Relaxed structures from a DFT study of interstitial H near the interface of Si4O5N2 on Si(001)

They can include metastable forms and reference structures, such as a clean host or a free molecule. Learned potentials proposed many of the starting structures, and made any amorphous part.

A periodic cell (H7N22O54Si154, charge -1), relaxed in r2SCAN:
237
Lattice="11.5491 0 0 0 11.5491 0 -0.5436 -0.5228 28.8671" pbc="T T T"
O 10.877 7.267 0.179
O 3.307 11.31 0.345
O 0.397 11.357 0.314
O 4.677 6.02 0.424
Si 10.3 11.414 0.518
Si 2.241 3.592 0.649
Si 9.294 3.856 0.592
Si 4.363 7.582 0.557
Si 4.957 11.27 0.63
Si 5.269 3.348 0.806
H 6.909 5.99 0.993
Si 9.438 7.423 1.03
Si 2.12 7.689 1.016
Si 1.847 11.379 1.142
Si 5.696 5.436 1.723
O 5.433 8.029 1.726
Si 9.566 1.79 1.827
Si 1.835 5.57 2.011
Si 9.545 9.563 1.974
Si 5.518 1.508 2.116
Si 1.856 1.863 2.231
Si 5.521 9.599 2.244
Si 9.339 5.504 2.292
Si 1.786 9.476 2.434
Si 7.601 1.698 3.292
Si 11.37 1.863 3.417
Si 11.424 5.549 3.397
Si 3.814 5.596 3.36
Si 7.595 9.574 3.387
Si 7.373 5.512 3.529
Si 3.728 1.745 3.617
Si 11.312 9.465 3.552
Si 3.705 9.549 3.738
Si 7.529 7.544 4.741
Si 7.554 3.594 4.819
Si 3.761 3.744 4.845
Si 3.731 7.477 4.84
Si 11.37 7.478 4.81
Si 7.582 11.429 4.806
Si 11.362 11.457 4.802
Si 11.408 3.71 4.86
Si 3.669 11.451 5.029
Si 1.806 3.695 6.195
Si 5.66 3.654 6.224
Si 9.469 3.662 6.206
Si 1.768 7.521 6.165
Si 5.652 7.544 6.189
Si 9.436 7.518 6.156
Si 1.694 11.431 6.242
Si 5.669 11.413 6.226
Si 9.475 11.426 6.201
Si 1.735 9.464 7.521
Si 9.473 9.464 7.523
Si 1.76 1.788 7.589
Si 5.637 1.753 7.602
Si 9.486 1.763 7.6
Si 1.77 5.621 7.567
Si 5.665 5.613 7.556
Si 9.445 5.611 7.555
Si 5.632 9.468 7.556
Si 3.695 1.739 8.928
Si -0.166 5.619 8.927
Si 3.716 5.622 8.918
Si -0.159 9.478 8.906
Si 3.665 9.486 8.874
Si 7.557 9.48 8.912
Si -0.141 1.76 8.961
Si 7.553 1.752 8.951
Si 7.551 5.62 8.954
Si -0.137 -0.174 10.321
Si 3.674 -0.18 10.291
Si 7.543 -0.169 10.325
Si -0.151 3.681 10.294
Si 3.7 3.667 10.264
Si 7.537 3.674 10.284
Si -0.148 7.577 10.273
Si 3.677 7.586 10.258
Si 7.549 7.574 10.284
Si 1.789 3.648 11.643
Si 9.458 3.636 11.619
Si 5.612 3.678 11.637
Si 9.485 7.599 11.629
Si 5.599 7.652 11.614
Si 1.788 -0.184 11.705
Si 5.582 -0.169 11.668
Si 9.481 -0.162 11.682
Si 1.767 7.551 11.663
Si 9.499 5.606 12.845
Si 5.551 5.689 12.856
Si 5.577 1.75 13.024
Si 1.772 5.578 12.97
Si 1.764 1.747 13.07
Si 9.461 1.753 13.059
Si 1.822 9.45 13.094
Si 5.63 9.515 13.118
Si 9.469 9.488 13.077
Si 7.533 5.767 14.046
Si -0.199 5.432 14.257
Si 3.708 5.666 14.32
Si -0.169 1.702 14.449
Si 7.496 1.717 14.387
Si 3.689 1.804 14.449
Si -0.138 9.412 14.41
Si 3.73 9.45 14.54
Si 7.574 9.617 14.519
Si 7.343 3.852 15.293
Si -0.114 7.356 15.54
Si 7.544 7.54 15.597
Si -0.175 -0.243 15.821
Si 3.745 -0.11 15.83
Si -0.252 3.607 15.844
Si 3.624 3.8 15.76
Si 3.746 7.466 15.888
Si 7.632 -0.023 16.066
Si 9.079 3.852 16.759
Si 5.637 4.437 16.809
Si 9.498 7.075 16.787
Si 1.694 6.874 16.943
Si 1.756 0.164 17.041
Si 5.793 6.79 16.955
H 1.742 1.663 17.059
Si 1.712 4.365 17.077
Si 5.59 -0.052 17.323
N 9.296 5.42 17.427
Si 9.689 -0.045 17.488
O 8.313 2.752 17.79
O 1.375 7.836 18.247
O 5.37 10.101 18.227
N 5.659 1.335 18.441
O 6.053 3.946 18.359
N 9.778 7.626 18.428
O 10.247 1.117 18.543
O 6.294 6.965 18.515
O 9.48 10.229 18.475
Si 6.912 2.59 18.617
O 1.984 3.703 18.565
Si 9.705 5.999 18.962
Si 1.847 -0.063 19.377
Si 9.389 8.929 19.434
O 11.136 5.434 19.477
N 3.565 -0.113 19.627
O 3.416 8.659 19.581
Si 4.432 9.93 19.568
Si 1.807 8.366 19.707
Si 4.546 1.312 19.803
Si 7.141 7.052 19.898
Si 10.868 1.319 20.049
N 1.047 1.479 19.968
Si 1.925 3.03 20.044
N 7.8 8.656 20.024
O 7.416 2.306 20.12
N 8.488 5.915 20.138
N 1.186 9.982 20.075
N 3.488 2.515 20.579
O 1.356 7.093 20.698
O 7.563 -0.313 20.818
Si 0.443 5.691 20.839
O 10.371 9.017 20.776
O 5.415 9.696 20.829
O 10.592 -0.016 20.908
O 10.154 2.495 20.917
H 6.141 6.824 20.941
O 1.328 4.286 20.989
Si 7.02 9.733 21.086
Si 7.056 1.175 21.248
Si -0.109 10.191 21.196
N 5.375 1.153 21.354
Si 9.011 5.64 21.75
N 10.747 5.857 22.049
H 2.915 0.503 22.091
Si 3.884 1.602 22.084
O 8.618 4.149 22.235
Si 9.256 2.669 22.286
O 8.004 1.641 22.47
O 8.092 6.693 22.565
O 7.325 9.265 22.618
O 0.52 10.396 22.683
Si 7.223 7.811 23.338
O 5.632 7.436 23.364
O 3.939 2.053 23.646
O 10.169 2.457 23.591
Si 10.951 6.16 23.743
H 1.283 4.769 23.759
O 10.773 7.748 24.068
Si 0.983 10.905 24.183
H 7.072 4.365 24.345
N 0.858 5.481 24.337
O 3.205 8.086 24.322
O 2.491 -0.049 24.365
O 9.635 5.533 24.477
O 0.037 0.57 24.661
Si 4.69 7.518 24.683
Si 3.568 1.047 24.919
N 7.821 7.742 24.938
Si 10.464 1.681 24.98
N 0.848 9.483 25.119
N 7.092 4.956 25.163
Si 8.368 6.078 25.341
Si 10.878 8.753 25.347
O 4.902 0.264 25.398
O 4.583 6.028 25.351
O 9.773 9.922 25.43
Si 2.181 8.519 25.531
O 9.182 0.921 25.611
N 5.356 8.635 25.808
O 10.947 2.798 26.028
Si 1.355 5.569 25.997
N 7.261 10.541 26.024
O 3.02 1.965 26.126
Si 7.037 8.821 26.054
Si 5.71 5.147 26.16
O 1.814 7.104 26.242
Si 8.883 11.012 26.257
O 2.482 4.483 26.41
Si 5.925 -0.077 26.634
O 2.942 9.469 26.58
O 10.845 7.906 26.718
N 5.102 3.663 26.768
Si 3.41 3.29 27.028
N 0.002 5.272 27.023
N 8.841 6.142 26.966
Si 4.414 9.155 27.139
O 6.513 1.3 27.235
Si -0.38 3.633 27.392
O 6.255 6.051 27.401
Si 10.43 6.505 27.444
O 7.422 8.371 27.57
O 9.224 11 27.845
Si 6.114 2.744 27.891
N 5.082 10.569 27.867
Si 7.589 6.781 27.983
O 0.782 2.848 28.177
O 4.268 7.942 28.16
O 7.515 3.396 28.378
O 9.968 3.641 28.441
H 1.02 7.467 28.554
N 3.23 2.939 28.729

A periodic cell (H7N22O54Si154, net moment 1 μB), relaxed in r2SCAN:
237
Lattice="11.5491 0 0 0 11.5491 0 -0.5436 -0.5228 28.8671" pbc="T T T"
O 10.877 7.324 0.162
O 0.418 11.339 0.305
O 3.322 11.327 0.351
Si 10.32 11.437 0.506
Si 2.243 3.561 0.631
Si 9.056 3.828 0.558
O 5.187 6.052 0.605
Si 4.969 11.284 0.619
Si 4.587 7.551 0.665
Si 5.308 3.34 0.758
Si 9.437 7.437 1.01
Si 2.285 7.585 1.022
Si 1.859 11.357 1.126
H 7.695 3.517 1.353
Si 9.63 1.817 1.819
O 5.579 8.107 1.836
Si 5.516 5.25 2.042
Si 1.819 5.519 2.034
Si 9.544 9.581 1.962
Si 5.562 1.509 2.097
Si 1.876 1.843 2.238
Si 9.398 5.49 2.216
Si 5.557 9.689 2.304
Si 1.827 9.417 2.393
Si 7.649 1.718 3.241
Si 11.396 1.844 3.409
Si 7.431 5.627 3.422
Si 11.413 5.566 3.41
Si 7.634 9.672 3.417
Si 3.678 5.563 3.5
Si 11.338 9.465 3.51
Si 3.761 1.736 3.592
Si 3.7 9.575 3.744
Si 7.526 3.653 4.716
Si 7.519 7.62 4.718
Si 7.612 -0.04 4.833
Si 11.403 3.708 4.85
Si 11.383 7.497 4.81
Si 11.398 11.448 4.798
Si 3.729 3.689 4.909
Si 3.725 7.514 4.878
Si 3.681 -0.083 5.043
Si 9.432 7.547 6.137
Si 9.505 -0.096 6.201
Si 1.77 3.69 6.224
Si 5.677 3.676 6.205
Si 9.438 3.706 6.152
Si 1.759 7.548 6.184
Si 5.663 7.569 6.192
Si 5.688 11.435 6.227
Si 1.705 -0.104 6.253
Si 5.668 5.63 7.547
Si 9.445 5.635 7.532
Si 1.746 9.486 7.538
Si 9.475 9.489 7.514
Si 1.748 1.793 7.611
Si 5.646 1.779 7.595
Si 9.478 1.806 7.571
Si 1.77 5.635 7.571
Si 5.639 9.493 7.558
Si 3.701 1.767 8.922
Si 7.558 1.772 8.943
Si 3.72 5.644 8.913
Si 7.557 5.641 8.942
Si 11.377 5.644 8.919
Si -0.162 9.499 8.903
Si 3.675 9.507 8.88
Si 7.563 9.501 8.91
Si -0.162 1.794 8.957
Si 3.679 -0.153 10.287
Si -0.151 -0.147 10.31
Si 7.545 -0.147 10.319
Si -0.152 3.71 10.292
Si 3.702 3.691 10.261
Si 7.54 3.696 10.274
Si -0.147 7.598 10.268
Si 3.683 7.605 10.256
Si 7.553 7.592 10.277
Si 1.789 3.675 11.638
Si 5.615 3.701 11.63
Si 9.457 3.66 11.615
Si 9.486 7.621 11.625
Si 5.605 7.672 11.611
Si 1.782 -0.156 11.69
Si 5.585 -0.146 11.664
Si 9.477 -0.141 11.681
Si 1.768 7.573 11.657
Si 9.5 5.629 12.84
Si 5.552 5.709 12.851
Si 5.578 1.774 13.019
Si 1.772 5.602 12.965
Si 1.762 1.771 13.061
Si 9.461 1.775 13.054
Si 1.82 9.477 13.082
Si 5.632 9.537 13.112
Si 9.467 9.509 13.074
Si 7.534 5.79 14.042
Si -0.198 5.454 14.254
Si 3.707 5.689 14.315
Si -0.169 1.725 14.445
Si 7.496 1.739 14.383
Si 3.686 1.827 14.442
Si -0.138 9.436 14.405
Si 3.728 9.475 14.531
Si 7.572 9.641 14.516
Si 7.341 3.874 15.286
Si -0.114 7.379 15.534
Si 7.542 7.564 15.589
Si -0.175 -0.219 15.816
Si 3.741 -0.086 15.824
Si -0.252 3.629 15.84
Si 3.621 3.823 15.753
Si 3.742 7.49 15.879
Si 7.63 0.001 16.062
Si 9.075 3.872 16.754
Si 5.635 4.46 16.801
Si 9.495 7.097 16.781
Si 5.79 6.815 16.947
Si 1.691 6.898 16.942
Si 1.753 0.183 17.04
H 1.74 1.682 17.052
Si 1.712 4.386 17.077
Si 5.585 -0.027 17.32
N 9.293 5.441 17.415
Si 9.689 -0.021 17.488
O 8.309 2.773 17.781
O 1.37 7.863 18.24
O 5.363 10.123 18.214
O 6.051 3.969 18.348
N 5.654 1.358 18.436
N 9.774 7.646 18.418
O 10.243 1.139 18.542
O 6.289 6.99 18.503
O 9.481 10.247 18.463
Si 6.908 2.612 18.614
O 1.985 3.717 18.559
Si 9.699 6.018 18.955
Si 1.843 -0.045 19.381
Si 9.385 8.949 19.426
O 11.132 5.454 19.463
N 3.562 -0.091 19.618
O 3.413 8.68 19.571
Si 4.428 9.951 19.559
Si 1.804 8.386 19.705
Si 4.542 1.333 19.802
Si 7.134 7.075 19.889
N 1.043 1.497 19.965
Si 1.922 3.048 20.042
N 7.796 8.678 20.012
Si 10.864 1.337 20.052
O 7.413 2.331 20.115
N 8.479 5.933 20.125
N 1.185 10.002 20.08
N 3.483 2.533 20.581
O 1.351 7.11 20.688
O 7.561 -0.288 20.803
Si 0.436 5.71 20.829
O 10.367 9.033 20.768
O 5.413 9.719 20.818
O 10.59 0.001 20.907
O 10.154 2.513 20.922
H 6.13 6.848 20.927
O 1.319 4.303 20.98
Si 7.018 9.758 21.074
Si 7.054 1.197 21.243
Si -0.116 10.206 21.198
N 5.373 1.173 21.351
Si 8.999 5.659 21.738
N 10.735 5.879 22.033
H 2.913 0.514 22.085
Si 3.88 1.615 22.083
O 8.611 4.167 22.226
Si 9.254 2.689 22.289
O 8.002 1.659 22.466
O 8.075 6.715 22.548
O 7.323 9.291 22.606
O 0.496 10.397 22.694
Si 7.212 7.837 23.321
O 5.616 7.478 23.353
O 10.162 2.481 23.601
O 3.933 2.053 23.651
Si 10.939 6.17 23.726
H 1.166 4.665 23.787
O 10.79 7.756 24.07
Si 0.964 10.914 24.189
H 7.062 4.395 24.297
N 0.824 5.451 24.325
O 3.189 8.126 24.331
O 2.475 -0.051 24.36
O 9.615 5.55 24.45
O 0.024 0.585 24.67
Si 4.672 7.546 24.669
Si 3.553 1.039 24.912
N 7.812 7.763 24.922
Si 10.443 1.695 24.988
N 7.067 4.991 25.112
N 0.844 9.503 25.145
O 4.553 6.054 25.329
Si 8.354 6.096 25.313
Si 10.876 8.762 25.349
O 4.874 0.238 25.397
O 9.76 9.923 25.432
Si 2.159 8.509 25.549
O 9.154 0.922 25.593
N 5.347 8.632 25.821
Si 1.299 5.542 25.986
Si 7.031 8.831 26.044
N 7.249 10.548 26.03
O 3.002 1.946 26.131
O 10.902 2.792 26.066
Si 5.692 5.168 26.108
O 1.765 7.078 26.207
Si 8.874 11.02 26.25
O 2.444 4.476 26.398
Si 5.899 -0.088 26.63
N 5.061 3.684 26.696
O 10.845 7.915 26.719
O 2.923 9.375 26.67
N 8.834 6.157 26.94
Si 3.388 3.294 26.987
N -0.037 5.254 27.043
Si 4.424 9.108 27.173
O 6.435 1.297 27.25
Si -0.472 3.621 27.447
O 6.246 6.056 27.366
Si 10.42 6.514 27.43
O 7.422 8.378 27.562
Si 6.126 2.81 27.788
O 9.232 11.016 27.841
Si 7.583 6.783 27.942
N 5.079 10.543 27.874
O 7.561 3.496 28.032
O 0.748 2.858 28.196
O 4.36 7.904 28.231
O 9.903 3.602 28.516
H 1.21 7.306 28.539
N 3.242 2.997 28.715

A periodic cell (H7N22O54Si154, net moment 1 μB), relaxed in r2SCAN:
237
Lattice="11.5491 0 0 0 11.5491 0 -0.5436 -0.5228 28.8671" pbc="T T T"
O 10.92 7.349 0.068
O 3.311 11.327 0.335
O 0.417 11.379 0.291
Si 9.271 3.857 0.538
H 8.018 7.009 0.469
Si 10.326 11.465 0.49
O 5.185 6.035 0.585
Si 4.952 11.247 0.636
Si 2.198 3.564 0.668
Si 4.571 7.531 0.674
Si 5.199 3.29 0.807
Si 2.28 7.583 1.043
Si 1.856 11.362 1.133
Si 10.244 7.53 1.531
Si 9.565 1.821 1.814
O 5.536 8.072 1.87
Si 5.495 5.239 2.03
Si 1.804 5.52 2.048
Si 9.578 9.684 1.992
Si 5.498 1.468 2.127
Si 1.848 1.835 2.247
Si 9.411 5.506 2.219
Si 5.536 9.665 2.302
Si 1.819 9.433 2.394
Si 7.593 1.727 3.266
Si 11.365 1.876 3.425
Si 7.418 5.625 3.405
Si 7.624 9.659 3.395
Si 3.674 5.565 3.512
Si 11.415 5.551 3.456
Si 3.715 1.736 3.635
Si 11.354 9.503 3.555
Si 3.692 9.582 3.757
Si 7.525 3.665 4.729
Si 7.519 7.618 4.712
Si 7.599 -0.058 4.825
Si 11.394 -0.061 4.828
Si 11.364 7.512 4.82
Si 3.723 3.694 4.926
Si 11.413 3.699 4.894
Si 3.708 7.522 4.881
Si 3.658 -0.084 5.066
Si 5.676 -0.112 6.232
Si 9.491 -0.091 6.209
Si 5.672 3.683 6.219
Si 9.435 3.706 6.174
Si 1.745 7.544 6.199
Si 9.424 7.542 6.152
Si 5.654 7.566 6.188
Si 1.695 -0.085 6.287
Si 1.778 3.684 6.262
Si 1.724 9.488 7.545
Si 9.455 9.49 7.521
Si 5.645 1.779 7.603
Si 9.463 1.804 7.588
Si 1.759 5.637 7.59
Si 5.664 5.636 7.558
Si 9.431 5.636 7.551
Si 5.631 9.49 7.559
Si 1.754 1.797 7.65
Si 3.707 1.765 8.947
Si 3.713 5.642 8.925
Si 11.366 5.638 8.937
Si 3.663 9.504 8.881
Si 7.549 9.499 8.921
Si 11.369 9.494 8.913
Si 7.548 1.769 8.962
Si 11.377 1.79 8.973
Si 7.545 5.638 8.959
Si -0.164 -0.153 10.323
Si 3.675 -0.163 10.298
Si 7.533 -0.153 10.334
Si -0.166 3.704 10.309
Si 3.7 3.69 10.278
Si 7.529 3.692 10.291
Si -0.164 7.595 10.281
Si 3.673 7.604 10.264
Si 7.542 7.591 10.291
Si 1.781 3.665 11.648
Si 5.609 3.695 11.648
Si 9.445 3.652 11.632
Si 9.472 7.613 11.639
Si 5.593 7.667 11.622
Si 1.774 -0.164 11.697
Si 5.576 -0.156 11.678
Si 9.466 -0.149 11.695
Si 1.757 7.566 11.664
Si 9.487 5.622 12.855
Si 5.545 5.704 12.864
Si 5.569 1.763 13.031
Si 1.761 5.594 12.974
Si 1.753 1.76 13.071
Si 9.449 1.766 13.069
Si 1.81 9.468 13.09
Si 5.623 9.528 13.126
Si 9.456 9.5 13.088
Si 7.523 5.78 14.058
Si -0.209 5.442 14.262
Si 3.697 5.677 14.321
Si 7.484 1.726 14.395
Si -0.146 9.423 14.412
Si -0.178 1.712 14.453
Si 3.679 1.814 14.452
Si 3.717 9.463 14.539
Si 7.562 9.629 14.529
Si 7.328 3.86 15.297
Si -0.123 7.366 15.541
Si 7.53 7.553 15.605
Si -0.184 -0.234 15.823
Si 3.737 -0.1 15.833
Si -0.263 3.615 15.849
Si 3.612 3.81 15.759
Si 3.732 7.477 15.885
Si 7.62 -0.013 16.074
Si 9.063 3.854 16.761
Si 5.622 4.446 16.812
Si 9.485 7.083 16.785
Si 1.685 6.878 16.941
Si 1.748 0.174 17.04
Si 5.776 6.8 16.956
H 1.733 1.673 17.058
Si 1.703 4.37 17.08
Si 5.578 -0.047 17.333
N 9.277 5.426 17.419
Si 9.678 -0.043 17.489
O 8.299 2.759 17.798
O 1.37 7.84 18.244
O 5.359 10.106 18.235
O 6.036 3.953 18.36
N 9.766 7.626 18.427
O 10.235 1.111 18.55
N 5.645 1.34 18.452
O 6.267 6.976 18.519
O 9.468 10.228 18.471
Si 6.896 2.598 18.624
O 1.982 3.704 18.566
Si 9.686 5.999 18.955
Si 1.839 -0.062 19.375
Si 9.378 8.929 19.431
O 11.117 5.426 19.461
N 3.554 -0.113 19.638
O 3.409 8.658 19.593
Si 4.424 9.93 19.579
Si 1.799 8.366 19.704
Si 4.533 1.313 19.814
Si 7.122 7.058 19.895
N 1.038 1.48 19.967
Si 1.916 3.031 20.045
N 7.79 8.658 20.025
Si 10.86 1.315 20.053
O 7.394 2.318 20.131
N 8.465 5.912 20.129
N 1.175 9.982 20.064
N 3.475 2.515 20.593
O 1.337 7.091 20.692
O 7.553 -0.306 20.816
Si 0.425 5.688 20.82
O 10.36 9.017 20.773
O 5.41 9.696 20.84
O 10.598 -0.012 20.931
O 10.135 2.497 20.906
H 6.131 6.83 20.948
O 1.315 4.289 20.985
Si 7.017 9.738 21.087
Si -0.113 10.182 21.19
Si 7.039 1.178 21.252
N 5.36 1.149 21.368
Si 8.99 5.634 21.734
N 10.724 5.846 22.028
H 2.891 0.504 22.103
Si 3.867 1.597 22.094
O 8.605 4.148 22.245
Si 9.243 2.665 22.275
O 7.989 1.642 22.474
O 8.085 6.682 22.578
O 7.344 9.272 22.621
O 0.536 10.344 22.677
Si 7.225 7.819 23.334
O 5.626 7.476 23.354
O 10.168 2.442 23.571
O 3.927 2.028 23.668
H 1.388 4.946 23.672
Si 10.932 6.175 23.708
O 10.744 7.779 23.964
H 7.115 4.332 24.238
Si 0.993 10.862 24.169
N 0.831 5.49 24.317
O 3.188 8.095 24.344
O 2.502 -0.102 24.383
O 9.65 5.556 24.513
O 0.033 0.524 24.619
Si 4.671 7.506 24.662
Si 3.557 1.015 24.931
Si 10.473 1.644 24.938
N 7.806 7.719 24.949
N 7.075 4.904 25.07
N 0.84 9.455 25.133
O 4.531 5.963 25.211
Si 8.332 6.046 25.323
Si 10.852 8.738 25.273
O 4.9 0.26 25.438
O 9.755 9.912 25.398
O 9.179 0.908 25.587
Si 2.163 8.487 25.564
N 5.345 8.575 25.84
O 11.013 2.735 25.985
Si 5.653 5.073 26.009
Si 1.315 5.545 25.973
O 2.976 1.918 26.144
Si 7.029 8.79 26.078
N 7.253 10.513 26.061
Si 8.882 11.001 26.236
O 1.802 7.064 26.26
O 2.438 4.453 26.392
O 10.777 7.827 26.597
Si 5.919 -0.095 26.669
N 5.057 3.623 26.722
O 2.929 9.378 26.665
Si 3.364 3.263 27.003
N -0.049 5.23 26.983
N 8.764 6.062 26.986
O 6.152 6.025 27.221
Si 4.422 9.093 27.182
O 6.492 1.287 27.302
Si -0.405 3.586 27.341
Si 10.372 6.463 27.369
O 7.422 8.3 27.595
O 9.243 11.003 27.823
Si 6.059 2.755 27.889
Si 7.452 6.689 27.891
N 5.085 10.527 27.887
O 0.716 2.841 28.22
O 4.358 7.899 28.249
O 9.864 3.551 28.288
O 7.403 3.478 28.442
H 1.21 7.294 28.556
N 3.185 2.993 28.726

A periodic cell (H7N22O54Si154, charge -1), relaxed in r2SCAN:
237
Lattice="11.5491 0 0 0 11.5491 0 -0.5436 -0.5228 28.8671" pbc="T T T"
O 10.931 7.368 0.041
O 3.311 11.333 0.337
O 0.421 11.375 0.293
Si 9.272 3.873 0.548
H 8.005 7.003 0.478
Si 10.327 11.452 0.513
O 5.196 6.05 0.584
Si 4.951 11.257 0.644
Si 2.213 3.576 0.673
Si 4.574 7.544 0.675
Si 5.215 3.309 0.812
Si 2.287 7.596 1.057
Si 1.856 11.364 1.142
Si 10.494 7.516 1.615
Si 9.578 1.83 1.809
O 5.545 8.088 1.863
Si 5.498 5.259 2.036
Si 1.809 5.53 2.042
Si 9.589 9.642 1.976
Si 5.508 1.482 2.127
Si 1.847 1.846 2.245
Si 9.384 5.558 2.175
Si 5.545 9.678 2.31
Si 1.817 9.438 2.409
Si 7.609 1.74 3.264
Si 11.368 1.906 3.429
Si 7.424 5.637 3.393
Si 11.394 5.638 3.396
Si 7.644 9.676 3.378
Si 3.672 5.574 3.506
Si 3.718 1.753 3.63
Si 11.347 9.528 3.552
Si 3.696 9.598 3.759
Si 7.532 3.683 4.72
Si 7.525 7.635 4.702
Si 7.607 -0.05 4.818
Si 11.4 -0.033 4.828
Si 11.363 7.543 4.82
Si 3.727 3.709 4.924
Si 11.421 3.761 4.86
Si 3.707 7.534 4.882
Si 3.665 -0.065 5.066
Si 5.685 -0.092 6.229
Si 9.496 -0.067 6.205
Si 1.773 3.701 6.248
Si 5.68 3.697 6.214
Si 9.45 3.727 6.156
Si 1.741 7.564 6.2
Si 5.659 7.581 6.18
Si 9.429 7.564 6.153
Si 1.7 -0.06 6.284
Si 9.435 5.653 7.54
Si 1.732 9.509 7.539
Si 9.455 9.512 7.516
Si 1.763 1.822 7.645
Si 5.649 1.797 7.603
Si 9.465 1.83 7.576
Si 1.765 5.652 7.582
Si 5.668 5.652 7.551
Si 5.634 9.507 7.553
Si 3.712 1.783 8.947
Si 3.718 5.657 8.919
Si 11.37 5.654 8.927
Si 3.667 9.524 8.877
Si 7.552 9.521 8.916
Si 11.373 9.513 8.903
Si -0.168 1.808 8.961
Si 7.555 1.79 8.957
Si 7.551 5.654 8.951
Si -0.161 -0.135 10.315
Si 3.681 -0.145 10.297
Si 7.535 -0.133 10.33
Si -0.161 3.721 10.302
Si 3.705 3.708 10.276
Si 7.532 3.711 10.288
Si -0.16 7.612 10.272
Si 3.677 7.621 10.258
Si 7.545 7.609 10.283
Si 1.785 3.682 11.643
Si 5.612 3.713 11.646
Si 9.449 3.669 11.626
Si 9.477 7.63 11.632
Si 5.598 7.684 11.616
Si 1.777 -0.148 11.69
Si 5.581 -0.138 11.676
Si 9.47 -0.132 11.688
Si 1.76 7.583 11.657
Si 9.491 5.639 12.85
Si 5.549 5.722 12.86
Si 5.572 1.78 13.027
Si 1.764 5.61 12.968
Si 1.757 1.776 13.066
Si 9.452 1.783 13.063
Si 1.812 9.484 13.083
Si 5.628 9.545 13.12
Si 9.46 9.517 13.082
Si 7.527 5.796 14.054
Si -0.205 5.459 14.257
Si 3.701 5.694 14.317
Si -0.175 1.728 14.448
Si 7.488 1.742 14.392
Si 3.683 1.83 14.447
Si -0.142 9.438 14.408
Si 3.721 9.478 14.533
Si 7.566 9.643 14.525
Si 7.331 3.876 15.293
Si -0.121 7.382 15.539
Si 7.534 7.569 15.602
Si -0.183 -0.218 15.82
Si 3.739 -0.085 15.829
Si -0.26 3.63 15.844
Si 3.615 3.826 15.755
Si 3.736 7.493 15.881
Si 7.623 0.001 16.07
Si 9.066 3.87 16.756
Si 5.625 4.462 16.808
Si 9.488 7.098 16.781
Si 1.689 6.89 16.936
Si 1.75 0.188 17.036
Si 5.78 6.815 16.953
H 1.735 1.686 17.062
Si 1.706 4.383 17.075
Si 5.58 -0.033 17.328
N 9.278 5.442 17.416
Si 9.679 -0.028 17.487
O 8.303 2.776 17.798
O 1.374 7.851 18.243
O 5.363 10.12 18.234
N 5.647 1.354 18.448
O 6.038 3.967 18.358
N 9.769 7.64 18.427
O 6.271 6.989 18.517
O 9.472 10.242 18.471
O 10.235 1.125 18.552
Si 6.898 2.612 18.62
O 1.987 3.715 18.561
Si 9.687 6.012 18.951
Si 1.841 -0.049 19.37
Si 9.381 8.943 19.429
O 11.12 5.439 19.455
N 3.557 -0.1 19.635
O 3.413 8.671 19.593
Si 4.428 9.944 19.576
Si 1.802 8.378 19.701
Si 4.535 1.326 19.811
Si 7.126 7.07 19.893
N 1.04 1.493 19.965
Si 1.919 3.043 20.041
N 7.793 8.671 20.024
Si 10.862 1.327 20.054
O 7.395 2.331 20.127
N 8.468 5.924 20.127
N 1.178 9.994 20.06
N 3.477 2.527 20.592
O 1.341 7.102 20.69
O 7.556 -0.293 20.816
Si 0.425 5.7 20.815
O 10.364 9.029 20.77
O 5.414 9.71 20.838
O 10.602 -0.002 20.93
O 10.139 2.506 20.911
H 6.134 6.842 20.944
O 1.319 4.305 20.976
Si 7.021 9.75 21.088
Si 7.041 1.191 21.249
Si -0.108 10.193 21.19
N 5.362 1.16 21.363
Si 8.995 5.649 21.734
N 10.728 5.864 22.022
H 2.893 0.513 22.098
Si 3.869 1.605 22.094
O 8.613 4.161 22.244
Si 9.247 2.676 22.282
O 7.988 1.658 22.471
O 8.085 6.698 22.57
O 7.348 9.284 22.619
O 0.546 10.354 22.672
Si 7.228 7.831 23.338
O 5.629 7.492 23.351
O 10.163 2.445 23.579
H 1.525 5.225 23.647
O 3.935 2.033 23.666
Si 10.932 6.201 23.705
O 10.725 7.811 23.926
H 7.122 4.343 24.226
Si 0.998 10.867 24.171
N 0.83 5.52 24.321
O 3.19 8.095 24.343
O 2.504 -0.09 24.38
O 9.657 5.574 24.507
O 0.03 0.525 24.613
Si 4.678 7.514 24.665
Si 3.563 1.023 24.935
Si 10.473 1.645 24.947
N 7.81 7.729 24.948
N 7.081 4.914 25.058
N 0.844 9.453 25.122
O 4.539 5.968 25.2
Si 8.336 6.054 25.326
Si 10.849 8.744 25.256
O 4.904 0.262 25.433
O 9.759 9.92 25.403
O 9.179 0.907 25.591
Si 2.168 8.49 25.57
N 5.348 8.585 25.84
O 11.015 2.729 25.994
Si 5.662 5.081 26.007
Si 1.318 5.555 25.981
O 2.983 1.929 26.141
Si 7.033 8.794 26.086
N 7.257 10.517 26.066
O 1.829 7.068 26.276
Si 8.886 11.004 26.254
O 2.448 4.463 26.385
O 10.786 7.805 26.553
Si 5.921 -0.09 26.673
N 5.065 3.631 26.716
O 2.935 9.396 26.655
Si 3.372 3.274 27.006
N -0.049 5.227 26.968
N 8.767 6.063 26.982
O 6.163 6.041 27.207
Si 4.424 9.104 27.185
O 6.489 1.295 27.296
Si -0.396 3.587 27.349
Si 10.374 6.463 27.365
O 7.432 8.302 27.596
O 9.249 11.004 27.834
Si 6.071 2.767 27.888
Si 7.463 6.689 27.906
N 5.084 10.536 27.889
O 0.744 2.854 28.21
O 4.36 7.904 28.241
O 9.883 3.555 28.304
O 7.426 3.482 28.407
H 1.218 7.319 28.571
N 3.201 3.003 28.725
